Relaxed crystal structures

Li2TiGeO5 (Aem2), relaxed in r2SCAN:
{"group": "Aem2", "cell": {"a": 4.436, "b": 9.338, "c": 9.332}, "sites": [["Li", "4c", 0.5233, 0.25, 0.478], ["Li", "4b", 0.5, 0, 0.24], ["Ti", "4c", 0.1086, 0.25, 0.2427], ["Ge", "4a", 0, 0, -0.009], ["O", "8d", 0.2355, 0.1059, 0.3842], ["O", "8d", 0.2319, 0.1075, 0.0976], ["O", "4c", 0.7249, 0.25, 0.2511]]}

LiTiO(AsO4) (Aem2), relaxed in r2SCAN:
{"group": "Aem2", "cell": {"a": 4.322, "b": 9.317, "c": 9.377}, "sites": [["Li", "4c", 0.5367, 0.25, 0.478], ["Ti", "4c", 0.1145, 0.25, 0.2509], ["As", "4a", 0, 0, -0.0015], ["O", "8d", 0.2298, 0.1053, 0.3977], ["O", "8d", 0.2227, 0.1086, 0.0984], ["O", "4c", 0.7286, 0.25, 0.2636]]}

LiTiVO5 (Aem2), relaxed in r2SCAN:
{"group": "Aem2", "cell": {"a": 4.291, "b": 9.432, "c": 9.468}, "sites": [["Li", "4c", 0.5495, 0.25, 0.478], ["Ti", "4c", 0.1238, 0.25, 0.2569], ["V", "4a", 0, 0, 0.0037], ["O", "8d", 0.2318, 0.1069, 0.4023], ["O", "8d", 0.221, 0.1103, 0.1055], ["O", "4c", 0.7329, 0.25, 0.2714]]}

Li2TiGeO5 (Pmn21), relaxed in r2SCAN:
{"group": "Pmn2_1", "cell": {"a": 6.595, "b": 4.441, "c": 6.601}, "sites": [["Li", "4b", 0.2388, 0.5215, 0.484], ["Ti", "2a", 0, 0.1085, 0.25], ["Ge", "2a", 0, -0.0004, 0.7469], ["O", "2a", 0, 0.2366, 0.5349], ["O", "2a", 0, 0.2299, 0.9614], ["O", "4b", 0.2865, 0.234, 0.2451], ["O", "2a", 0, 0.7254, 0.2655]]}

PbTi2SnO6 (Pmm2), relaxed in r2SCAN:
{"group": "Pmm2", "cell": {"a": 7.628, "b": 3.813, "c": 4.621}, "sites": [["Pb", "1a", 0, 0, 0], ["Sn", "1c", 0.5, 0, 0.9388], ["Ti", "2f", 0.247, 0.5, 0.5345], ["O", "2f", 0.236, 0.5, 0.1624], ["O", "2e", 0.2569, 0, 0.6512], ["O", "1b", 0, 0.5, 0.6441], ["O", "1d", 0.5, 0.5, 0.6605]]}

PbTi2SnO6 (Pmm2), relaxed in PBEsol:
{"group": "Pmm2", "cell": {"a": 7.614, "b": 3.807, "c": 4.503}, "sites": [["Pb", "1a", 0, 0, 0], ["Sn", "1c", 0.5, 0, 0.9494], ["Ti", "2f", 0.2483, 0.5, 0.5327], ["O", "2f", 0.2409, 0.5, 0.1481], ["O", "2e", 0.2559, 0, 0.6452], ["O", "1b", 0, 0.5, 0.6359], ["O", "1d", 0.5, 0.5, 0.6553]]}

RbScTi2O6 (Cmcm), relaxed in r2SCAN:
{"group": "Cmcm", "cell": {"a": 3.864, "b": 16.501, "c": 9.078}, "sites": [["Rb", "4c", 0, 0.9925, 0.25], ["Sc", "4c", 0, 0.3099, 0.25], ["Ti", "8f", 0, 0.3152, 0.5817], ["O", "8f", 0, 0.3846, 0.4303], ["O", "4c", 0, 0.3812, 0.75], ["O", "8f", 0, 0.217, 0.4239], ["O", "4c", 0, 0.2246, 0.75]]}

KBiTi2O6 (Pmm2), relaxed in r2SCAN:
{"group": "Pmm2", "cell": {"a": 7.685, "b": 3.8, "c": 4.478}, "sites": [["Bi", "1a", 0, 0, 0], ["K", "1c", 0.5, 0, 0.0944], ["Ti", "2f", 0.257, 0.5, 0.5807], ["O", "2f", 0.2337, 0.5, 0.1946], ["O", "2e", 0.2301, 0, 0.6861], ["O", "1b", 0, 0.5, 0.7214], ["O", "1d", 0.5, 0.5, 0.6303]]}

KBiTi2O6 (Pmma), relaxed in r2SCAN:
{"group": "Pmma", "cell": {"a": 15.421, "b": 3.799, "c": 4.445}, "sites": [["Bi", "2e", 0.25, 0, 0.3844], ["K", "2c", 0, 0, 0.5], ["Ti", "4j", 0.1215, 0.5, 0.9644], ["O", "4j", 0.1341, 0.5, 0.5751], ["O", "4i", 0.1344, 0, 0.0701], ["O", "2f", 0.25, 0.5, 0.102], ["O", "2b", 0, 0.5, 0]]}

KBiTi2O6 (Pmma), relaxed in PBEsol:
{"group": "Pmma", "cell": {"a": 15.404, "b": 3.796, "c": 4.349}, "sites": [["Bi", "2e", 0.25, 0, 0.3908], ["K", "2c", 0, 0, 0.5], ["Ti", "4j", 0.1216, 0.5, 0.9657], ["O", "4j", 0.1341, 0.5, 0.5654], ["O", "4i", 0.1342, 0, 0.0655], ["O", "2f", 0.25, 0.5, 0.0961], ["O", "2b", 0, 0.5, 0]]}
